Relaxed crystal structures

Fe2F5 (C2/c), relaxed in r2SCAN+U:
{"group": "C2/c", "cell": {"a": 8.566, "b": 6.388, "c": 7.532, "beta": 116.07}, "sites": [["Fe", "4a", 0, 0, 0], ["Fe", "4e", 0, 0.5025, 0.25], ["F", "4e", 0, 0.0338, 0.25], ["F", "8f", 0.0078, 0.3032, 0.9863], ["F", "8f", 0.2505, 0.9846, 0.1267]]}

ZnFeF5 (P-1), relaxed in r2SCAN+U:
{"group": "P-1", "cell": {"a": 5.16, "b": 5.328, "c": 7.299, "alpha": 109.25, "beta": 97.06, "gamma": 107.26}, "sites": [["Zn", "2i", 0.4741, 0.249, 0.7658], ["Fe", "1a", 0, 0, 0], ["Fe", "1g", 0, 0.5, 0.5], ["F", "2i", 0.1012, 0.8507, 0.7453], ["F", "2i", 0.1777, 0.3363, 0.6487], ["F", "2i", 0.285, 0.9094, 0.1295], ["F", "2i", 0.2881, 0.3481, 0.0333], ["F", "2i", 0.3418, 0.7009, 0.4503]]}

CoFeF5 (P-1), relaxed in r2SCAN+U:
{"group": "P-1", "cell": {"a": 5.173, "b": 5.372, "c": 7.287, "alpha": 109.56, "beta": 95.86, "gamma": 107.52}, "sites": [["Co", "2i", 0.4659, 0.2439, 0.7695], ["Fe", "1a", 0, 0, 0], ["Fe", "1g", 0, 0.5, 0.5], ["F", "2i", 0.0998, 0.8603, 0.7393], ["F", "2i", 0.1802, 0.3527, 0.654], ["F", "2i", 0.2715, 0.8903, 0.1164], ["F", "2i", 0.2937, 0.3426, 0.0346], ["F", "2i", 0.3432, 0.6964, 0.4454]]}

MnFe3F10 (P2/c), relaxed in r2SCAN+U:
{"group": "P2/c", "cell": {"a": 8.609, "b": 6.353, "c": 7.514, "beta": 115.93}, "sites": [["Fe", "2a", 0, 0, 0], ["Fe", "2b", 0.5, 0.5, 0], ["Mn", "2e", 0, 0.4665, 0.25], ["Fe", "2f", 0.5, 0.9996, 0.25], ["F", "2e", 0, 0.0886, 0.25], ["F", "2f", 0.5, 0.5452, 0.25], ["F", "4g", 0.0102, 0.2983, 0.9609], ["F", "4g", 0.5202, 0.8052, 0.9882], ["F", "4g", 0.2482, 0.9823, 0.1279], ["F", "4g", 0.7448, 0.4614, 0.1273]]}

Fe2OF4 (Amm2), relaxed in r2SCAN+U:
{"group": "Amm2", "cell": {"a": 3.871, "b": 3.83, "c": 12.623}, "sites": [["Fe", "2a", 0, 0, 0], ["Fe", "2a", 0, 0, 0.6936], ["O", "2a", 0, 0, 0.5424], ["F", "2a", 0, 0, 0.1821], ["F", "2a", 0, 0, 0.8502], ["F", "2b", 0.5, 0, 0.0056], ["F", "2b", 0.5, 0, 0.7093]]}

Fe3OF7 (P2/m), relaxed in r2SCAN+U:
{"group": "P2/m", "cell": {"a": 7.314, "b": 3.867, "c": 10.369, "beta": 108.4}, "sites": [["Fe", "2m", 0.1533, 0, 0.2983], ["Fe", "2m", 0.2562, 0, 0.9601], ["Fe", "2m", 0.3176, 0, 0.6785], ["O", "2m", 0.1245, 0, 0.7724], ["F", "2m", 0.1443, 0, 0.106], ["F", "2m", 0.1745, 0, 0.4897], ["F", "2m", 0.4344, 0, 0.3496], ["F", "2m", 0.4831, 0, 0.8821], ["F", "2n", 0.1666, 0.5, 0.3013], ["F", "2n", 0.2679, 0.5, 0.9756], ["F", "2n", 0.3259, 0.5, 0.6784]]}

Fe2OF4 (Pmma), relaxed in r2SCAN+U:
{"group": "Pmma", "cell": {"a": 7.095, "b": 3.877, "c": 6.108}, "sites": [["Fe", "2a", 0, 0, 0], ["Fe", "2e", 0.25, 0, 0.4305], ["O", "2e", 0.25, 0, 0.1256], ["F", "2b", 0, 0.5, 0], ["F", "2f", 0.25, 0.5, 0.457], ["F", "4i", 0.0658, 0, 0.6816]]}

FeVF4 (Cmmm), relaxed in r2SCAN+U:
{"group": "Cmmm", "cell": {"a": 6.685, "b": 6.76, "c": 3.278}, "sites": [["Fe", "2a", 0, 0, 0], ["V", "2c", 0.5, 0, 0.5], ["F", "4g", 0.3028, 0, 0], ["F", "4j", 0, 0.1951, 0.5]]}

MnFe2F8 (Fmmm), relaxed in r2SCAN+U:
{"group": "Fmmm", "cell": {"a": 20.224, "b": 7.586, "c": 7.771}, "sites": [["Fe", "16o", 0.0931, 0.2509, 0], ["Mn", "8g", 0.241, 0, 0], ["F", "8g", 0.1167, 0, 0], ["F", "8g", 0.4238, 0, 0], ["F", "8h", 0, 0.1942, 0], ["F", "16o", 0.1865, 0.2793, 0], ["F", "16l", 0.0909, 0.25, 0.25], ["F", "8d", 0.25, 0, 0.25]]}

MnFe2F8 (Cmmm), relaxed in HSE06:
{"group": "Cmmm", "cell": {"a": 20.444, "b": 7.584, "c": 3.871}, "sites": [["Fe", "8p", 0.0925, 0.2508, 0], ["Mn", "4g", 0.243, 0, 0], ["F", "4g", 0.1138, 0, 0], ["F", "4g", 0.4241, 0, 0], ["F", "4i", 0, 0.2, 0], ["F", "8p", 0.1848, 0.2894, 0], ["F", "8q", 0.0907, 0.2499, 0.5], ["F", "4h", 0.2294, 0, 0.5]]}
